Relaxed structures from a DFT study of the etch step *ReBr2 + *Br → ReBr3(g) (the Re is an adatom, and takes Br from the terrace) on Re(0001) with 3.8 Br per nm² on its terrace

They can include metastable forms and reference structures, such as a clean host or a free molecule. Learned potentials proposed many of the starting structures, and made any amorphous part.

A slab (Br6Re65), relaxed in r2SCAN+rVV10 with the first 32 atoms held:
71
Lattice="11.006 0 0 -5.503 9.5315 0 0 0 22.5" pbc="T T F"
Re 0 1.589 6
Re 2.752 1.589 6
Re 5.503 1.589 6
Re 8.255 1.589 6
Re -1.376 3.971 6
Re 1.376 3.971 6
Re 4.127 3.971 6
Re 6.879 3.971 6
Re -2.752 6.354 6
Re 0 6.354 6
Re 2.752 6.354 6
Re 5.503 6.354 6
Re -4.127 8.737 6
Re -1.376 8.737 6
Re 1.376 8.737 6
Re 4.127 8.737 6
Re 1.376 0.794 8.226
Re 4.127 0.794 8.226
Re 6.879 0.794 8.226
Re 9.63 0.794 8.226
Re 0 3.177 8.226
Re 2.752 3.177 8.226
Re 5.503 3.177 8.226
Re 8.255 3.177 8.226
Re -1.376 5.56 8.226
Re 1.376 5.56 8.226
Re 4.127 5.56 8.226
Re 6.879 5.56 8.226
Re -2.752 7.943 8.226
Re 0 7.943 8.226
Re 2.752 7.943 8.226
Re 5.503 7.943 8.226
Re 1.371 8.729 10.444
Re 0 1.591 10.529
Re 5.49 1.576 10.535
Re 8.258 1.585 10.51
Re -1.379 3.972 10.544
Re 1.378 3.981 10.492
Re 4.122 3.957 10.455
Re 6.887 3.964 10.516
Re -2.75 6.352 10.507
Re 0.018 6.357 10.506
Re 5.503 6.372 10.506
Re -4.143 8.728 10.51
Re -1.377 8.737 10.545
Re 4.139 8.736 10.536
Re 2.757 1.566 10.554
Re 2.753 6.35 10.593
Re 1.347 0.782 12.605
Re 6.917 0.833 12.57
Re 9.621 0.813 12.638
Re 5.492 3.144 12.587
Re 0.039 3.181 12.6
Re 2.778 3.166 12.556
Re -1.384 5.558 12.592
Re 6.909 5.55 12.592
Re 0.015 7.948 12.584
Re -2.781 7.958 12.578
Re 8.231 3.191 12.662
Re 1.358 5.542 12.655
Re 4.205 5.485 12.669
Re 5.505 7.915 12.677
Re 2.691 8.048 12.706
Re 4.127 0.84 12.794
Re 3.412 6.712 14.524
Br 0.031 1.674 14.78
Br 4.127 2.547 14.83
Br -2.714 4.761 14.793
Br -1.373 8.529 14.762
Br 1.424 5.598 15.411
Br 5.442 7.706 15.474

A slab (Br6Re65), relaxed in r2SCAN+rVV10 with the first 32 atoms held:
71
Lattice="11.006 0 0 -5.503 9.5315 0 0 0 22.5" pbc="T T F"
Re 0 1.589 6
Re 2.752 1.589 6
Re 5.503 1.589 6
Re 8.255 1.589 6
Re -1.376 3.971 6
Re 1.376 3.971 6
Re 4.127 3.971 6
Re 6.879 3.971 6
Re -2.752 6.354 6
Re 0 6.354 6
Re 2.752 6.354 6
Re 5.503 6.354 6
Re -4.127 8.737 6
Re -1.376 8.737 6
Re 1.376 8.737 6
Re 4.127 8.737 6
Re 1.376 0.794 8.226
Re 4.127 0.794 8.226
Re 6.879 0.794 8.226
Re 9.63 0.794 8.226
Re 0 3.177 8.226
Re 2.752 3.177 8.226
Re 5.503 3.177 8.226
Re 8.255 3.177 8.226
Re -1.376 5.56 8.226
Re 1.376 5.56 8.226
Re 4.127 5.56 8.226
Re 6.879 5.56 8.226
Re -2.752 7.943 8.226
Re 0 7.943 8.226
Re 2.752 7.943 8.226
Re 5.503 7.943 8.226
Re -0.005 6.36 10.436
Re -0.005 1.585 10.498
Re 2.756 1.606 10.508
Re 5.505 1.582 10.526
Re 8.253 1.584 10.535
Re -1.384 3.968 10.511
Re 1.39 3.962 10.515
Re 4.117 3.963 10.535
Re 6.87 3.977 10.507
Re 5.501 6.36 10.46
Re -1.391 8.74 10.541
Re 1.381 8.728 10.499
Re 4.125 8.718 10.51
Re -2.76 6.369 10.553
Re 2.746 6.357 10.595
Re -4.118 8.728 10.564
Re -0.011 7.931 12.549
Re 1.39 0.815 12.558
Re 4.119 0.795 12.617
Re 6.858 0.763 12.6
Re 9.633 0.807 12.591
Re -0.027 3.152 12.585
Re 5.523 3.184 12.619
Re 8.274 3.163 12.623
Re 6.876 5.51 12.625
Re -1.388 5.566 12.57
Re 5.475 7.94 12.612
Re 2.726 3.186 12.675
Re 1.249 5.562 12.684
Re 4.236 5.568 12.709
Re 2.742 7.97 12.66
Re -2.719 7.977 12.815
Re 2.709 5.595 14.534
Br 5.547 1.532 14.759
Br 9.582 2.347 14.794
Br -2.64 6.102 14.774
Br -4.298 8.992 14.774
Br 2.69 7.869 15.423
Br 2.551 3.331 15.463

A slab (Br6Re65), relaxed in r2SCAN+rVV10 with the first 32 atoms held:
71
Lattice="11.006 0 0 -5.503 9.5315 0 0 0 22.5" pbc="T T F"
Re 0 1.589 6
Re 2.752 1.589 6
Re 5.503 1.589 6
Re 8.255 1.589 6
Re -1.376 3.971 6
Re 1.376 3.971 6
Re 4.127 3.971 6
Re 6.879 3.971 6
Re -2.752 6.354 6
Re 0 6.354 6
Re 2.752 6.354 6
Re 5.503 6.354 6
Re -4.127 8.737 6
Re -1.376 8.737 6
Re 1.376 8.737 6
Re 4.127 8.737 6
Re 1.376 0.794 8.226
Re 4.127 0.794 8.226
Re 6.879 0.794 8.226
Re 9.63 0.794 8.226
Re 0 3.177 8.226
Re 2.752 3.177 8.226
Re 5.503 3.177 8.226
Re 8.255 3.177 8.226
Re -1.376 5.56 8.226
Re 1.376 5.56 8.226
Re 4.127 5.56 8.226
Re 6.879 5.56 8.226
Re -2.752 7.943 8.226
Re 0 7.943 8.226
Re 2.752 7.943 8.226
Re 5.503 7.943 8.226
Re 2.748 6.35 10.436
Re -0.003 1.587 10.542
Re 2.754 1.598 10.495
Re 5.506 1.582 10.453
Re -1.372 3.969 10.497
Re 1.398 3.974 10.493
Re 6.878 3.985 10.516
Re -2.761 6.346 10.526
Re 0.003 6.354 10.53
Re 5.521 6.352 10.523
Re -4.119 8.739 10.522
Re -1.376 8.729 10.509
Re 1.375 8.74 10.51
Re 4.131 8.741 10.547
Re 8.264 1.581 10.579
Re 4.13 3.967 10.602
Re 4.154 0.784 12.543
Re 6.872 0.745 12.635
Re 1.399 0.788 12.597
Re 0.003 3.174 12.562
Re 8.299 3.208 12.596
Re -1.396 5.567 12.588
Re 1.385 5.574 12.591
Re -2.756 7.943 12.617
Re -0.025 7.956 12.611
Re 2.767 7.961 12.58
Re 5.529 7.957 12.612
Re 5.59 3.066 12.7
Re 2.723 3.156 12.657
Re 6.876 5.539 12.681
Re 4.085 5.666 12.699
Re 9.613 0.82 12.82
Re 4.771 4.309 14.525
Br -1.15 2.62 14.824
Br -0.008 6.35 14.755
Br -4.024 8.826 14.794
Br 2.614 9.283 14.81
Br 2.807 3.162 15.41
Br 6.785 5.335 15.472

A slab (Br3Re64), relaxed in r2SCAN+rVV10 with the first 32 atoms held:
67
Lattice="11.006 0 0 -5.503 9.5315 0 0 0 22.5" pbc="T T F"
Re 0 1.589 6
Re 2.752 1.589 6
Re 5.503 1.589 6
Re 8.255 1.589 6
Re -1.376 3.971 6
Re 1.376 3.971 6
Re 4.127 3.971 6
Re 6.879 3.971 6
Re -2.752 6.354 6
Re 0 6.354 6
Re 2.752 6.354 6
Re 5.503 6.354 6
Re -4.127 8.737 6
Re -1.376 8.737 6
Re 1.376 8.737 6
Re 4.127 8.737 6
Re 1.376 0.794 8.226
Re 4.127 0.794 8.226
Re 6.879 0.794 8.226
Re 9.63 0.794 8.226
Re 0 3.177 8.226
Re 2.752 3.177 8.226
Re 5.503 3.177 8.226
Re 8.255 3.177 8.226
Re -1.376 5.56 8.226
Re 1.376 5.56 8.226
Re 4.127 5.56 8.226
Re 6.879 5.56 8.226
Re -2.752 7.943 8.226
Re 0 7.943 8.226
Re 2.752 7.943 8.226
Re 5.503 7.943 8.226
Re 2.747 1.583 10.509
Re 5.506 1.597 10.504
Re -1.376 3.975 10.507
Re 1.373 3.974 10.509
Re 4.13 3.972 10.514
Re 6.875 3.972 10.515
Re -2.752 6.35 10.515
Re 2.75 6.35 10.507
Re 5.504 6.357 10.508
Re -4.127 8.737 10.514
Re -1.374 8.737 10.506
Re 1.375 8.74 10.543
Re 0.007 1.586 10.563
Re 8.262 1.579 10.553
Re -0.002 6.353 10.555
Re 4.125 8.746 10.556
Re 4.131 0.787 12.575
Re 6.875 0.797 12.639
Re 0.004 3.187 12.61
Re 2.774 3.192 12.581
Re 5.511 3.165 12.613
Re 8.241 3.213 12.587
Re -1.416 5.531 12.641
Re 1.407 5.546 12.63
Re 4.124 5.572 12.598
Re 6.885 5.563 12.598
Re 2.772 7.943 12.626
Re 5.521 7.903 12.6
Re -2.772 7.953 12.582
Re -0.03 7.966 12.62
Re 1.429 0.77 12.664
Re 9.59 0.782 12.727
Br -0.022 6.332 14.735
Br 0.209 1.722 14.779
Br 2.574 9.422 14.817

A slab (Br6Re65), relaxed in r2SCAN+rVV10 with the first 32 atoms held:
71
Lattice="11.006 0 0 -5.503 9.5315 0 0 0 22.5" pbc="T T F"
Re 0 1.589 6
Re 2.752 1.589 6
Re 5.503 1.589 6
Re 8.255 1.589 6
Re -1.376 3.971 6
Re 1.376 3.971 6
Re 4.127 3.971 6
Re 6.879 3.971 6
Re -2.752 6.354 6
Re 0 6.354 6
Re 2.752 6.354 6
Re 5.503 6.354 6
Re -4.127 8.737 6
Re -1.376 8.737 6
Re 1.376 8.737 6
Re 4.127 8.737 6
Re 1.376 0.794 8.226
Re 4.127 0.794 8.226
Re 6.879 0.794 8.226
Re 9.63 0.794 8.226
Re 0 3.177 8.226
Re 2.752 3.177 8.226
Re 5.503 3.177 8.226
Re 8.255 3.177 8.226
Re -1.376 5.56 8.226
Re 1.376 5.56 8.226
Re 4.127 5.56 8.226
Re 6.879 5.56 8.226
Re -2.752 7.943 8.226
Re 0 7.943 8.226
Re 2.752 7.943 8.226
Re 5.503 7.943 8.226
Re 5.487 1.556 10.442
Re 0.002 1.593 10.527
Re 2.772 1.586 10.517
Re 8.259 1.588 10.522
Re -1.373 3.968 10.515
Re 1.385 3.986 10.524
Re 6.883 4.003 10.515
Re -2.772 6.356 10.543
Re -0.007 6.358 10.52
Re 2.725 6.358 10.453
Re 5.526 6.351 10.54
Re -4.121 8.749 10.54
Re -1.382 8.732 10.537
Re 1.367 8.728 10.535
Re 4.133 8.734 10.502
Re 4.127 3.973 10.553
Re 1.4 0.812 12.599
Re 6.883 0.767 12.586
Re 9.635 0.82 12.627
Re 5.581 3.062 12.598
Re -0.03 3.169 12.6
Re 2.732 3.19 12.635
Re 8.282 3.16 12.6
Re 1.379 5.534 12.628
Re -1.378 5.584 12.575
Re 4.074 5.679 12.63
Re -2.723 7.936 12.647
Re 2.785 7.957 12.612
Re 5.479 7.964 12.621
Re 4.139 0.837 12.653
Re 6.887 5.526 12.748
Re -0.038 7.916 12.653
Re 4.782 4.299 14.467
Br 1.417 8.688 14.742
Br -4.146 8.798 14.744
Br -1.361 2.371 14.798
Br 2.233 4.42 15.044
Br 4.293 1.673 15.279
Br 6.842 5.227 15.473

A slab (Br6Re65), relaxed in r2SCAN+rVV10 with the first 32 atoms held:
71
Lattice="11.006 0 0 -5.503 9.5315 0 0 0 22.5" pbc="T T F"
Re 0 1.589 6
Re 2.752 1.589 6
Re 5.503 1.589 6
Re 8.255 1.589 6
Re -1.376 3.971 6
Re 1.376 3.971 6
Re 4.127 3.971 6
Re 6.879 3.971 6
Re -2.752 6.354 6
Re 0 6.354 6
Re 2.752 6.354 6
Re 5.503 6.354 6
Re -4.127 8.737 6
Re -1.376 8.737 6
Re 1.376 8.737 6
Re 4.127 8.737 6
Re 1.376 0.794 8.226
Re 4.127 0.794 8.226
Re 6.879 0.794 8.226
Re 9.63 0.794 8.226
Re 0 3.177 8.226
Re 2.752 3.177 8.226
Re 5.503 3.177 8.226
Re 8.255 3.177 8.226
Re -1.376 5.56 8.226
Re 1.376 5.56 8.226
Re 4.127 5.56 8.226
Re 6.879 5.56 8.226
Re -2.752 7.943 8.226
Re 0 7.943 8.226
Re 2.752 7.943 8.226
Re 5.503 7.943 8.226
Re 5.496 1.563 10.439
Re 0.005 1.593 10.528
Re 2.768 1.592 10.514
Re 8.261 1.588 10.527
Re -1.363 3.964 10.521
Re 1.383 3.996 10.525
Re 6.887 3.997 10.519
Re -2.767 6.349 10.542
Re 5.528 6.345 10.535
Re -0.004 6.357 10.525
Re 2.717 6.355 10.456
Re -4.122 8.739 10.531
Re -1.38 8.728 10.527
Re 1.367 8.73 10.533
Re 4.131 8.732 10.5
Re 4.127 3.97 10.555
Re 1.384 0.778 12.579
Re 4.128 0.82 12.609
Re 6.878 0.776 12.594
Re 9.634 0.821 12.629
Re 2.753 3.149 12.632
Re 5.594 3.061 12.616
Re -0.007 3.165 12.618
Re 8.296 3.167 12.606
Re -1.366 5.583 12.575
Re 4.067 5.67 12.624
Re -2.729 7.927 12.645
Re -0.037 7.924 12.649
Re 2.778 7.968 12.607
Re 5.476 7.959 12.612
Re 1.395 5.534 12.671
Re 6.882 5.534 12.744
Re 4.764 4.303 14.463
Br 1.377 8.765 14.747
Br -1.34 2.383 14.799
Br -4.165 8.784 14.755
Br 3.615 2.044 15.077
Br 2.13 5.147 15.23
Br 6.756 5.334 15.489

A slab (Br6Re65), relaxed in r2SCAN+rVV10 with the first 32 atoms held:
71
Lattice="11.006 0 0 -5.503 9.5315 0 0 0 22.5" pbc="T T F"
Re 0 1.589 6
Re 2.752 1.589 6
Re 5.503 1.589 6
Re 8.255 1.589 6
Re -1.376 3.971 6
Re 1.376 3.971 6
Re 4.127 3.971 6
Re 6.879 3.971 6
Re -2.752 6.354 6
Re 0 6.354 6
Re 2.752 6.354 6
Re 5.503 6.354 6
Re -4.127 8.737 6
Re -1.376 8.737 6
Re 1.376 8.737 6
Re 4.127 8.737 6
Re 1.376 0.794 8.226
Re 4.127 0.794 8.226
Re 6.879 0.794 8.226
Re 9.63 0.794 8.226
Re 0 3.177 8.226
Re 2.752 3.177 8.226
Re 5.503 3.177 8.226
Re 8.255 3.177 8.226
Re -1.376 5.56 8.226
Re 1.376 5.56 8.226
Re 4.127 5.56 8.226
Re 6.879 5.56 8.226
Re -2.752 7.943 8.226
Re 0 7.943 8.226
Re 2.752 7.943 8.226
Re 5.503 7.943 8.226
Re -0.008 1.581 10.535
Re 2.748 1.589 10.519
Re 5.505 1.587 10.504
Re 8.254 1.583 10.52
Re 4.11 3.948 10.509
Re -1.385 3.973 10.539
Re 1.376 3.966 10.503
Re 6.875 3.967 10.548
Re -2.76 6.353 10.528
Re -0.003 6.366 10.462
Re 5.503 6.369 10.467
Re -4.122 8.743 10.505
Re -1.382 8.74 10.539
Re 1.378 8.713 10.519
Re 4.117 8.732 10.515
Re 2.76 6.356 10.594
Re 5.516 7.918 12.547
Re 1.378 0.801 12.616
Re 4.123 0.806 12.613
Re 6.883 0.819 12.561
Re 9.624 0.798 12.628
Re 5.486 3.136 12.62
Re 0.022 3.182 12.611
Re 2.76 3.188 12.61
Re -1.391 5.533 12.613
Re 6.921 5.575 12.64
Re -0.014 7.912 12.59
Re -2.796 7.958 12.635
Re 8.221 3.182 12.655
Re 1.292 5.555 12.703
Re 4.248 5.552 12.657
Re 2.756 7.999 12.736
Re 2.694 5.951 14.577
Br -1.395 8.766 14.748
Br 0.033 1.575 14.77
Br -2.737 4.762 14.785
Br 4.029 3.653 14.927
Br 2.457 8.295 15.343
Br 1.585 5.164 16.666
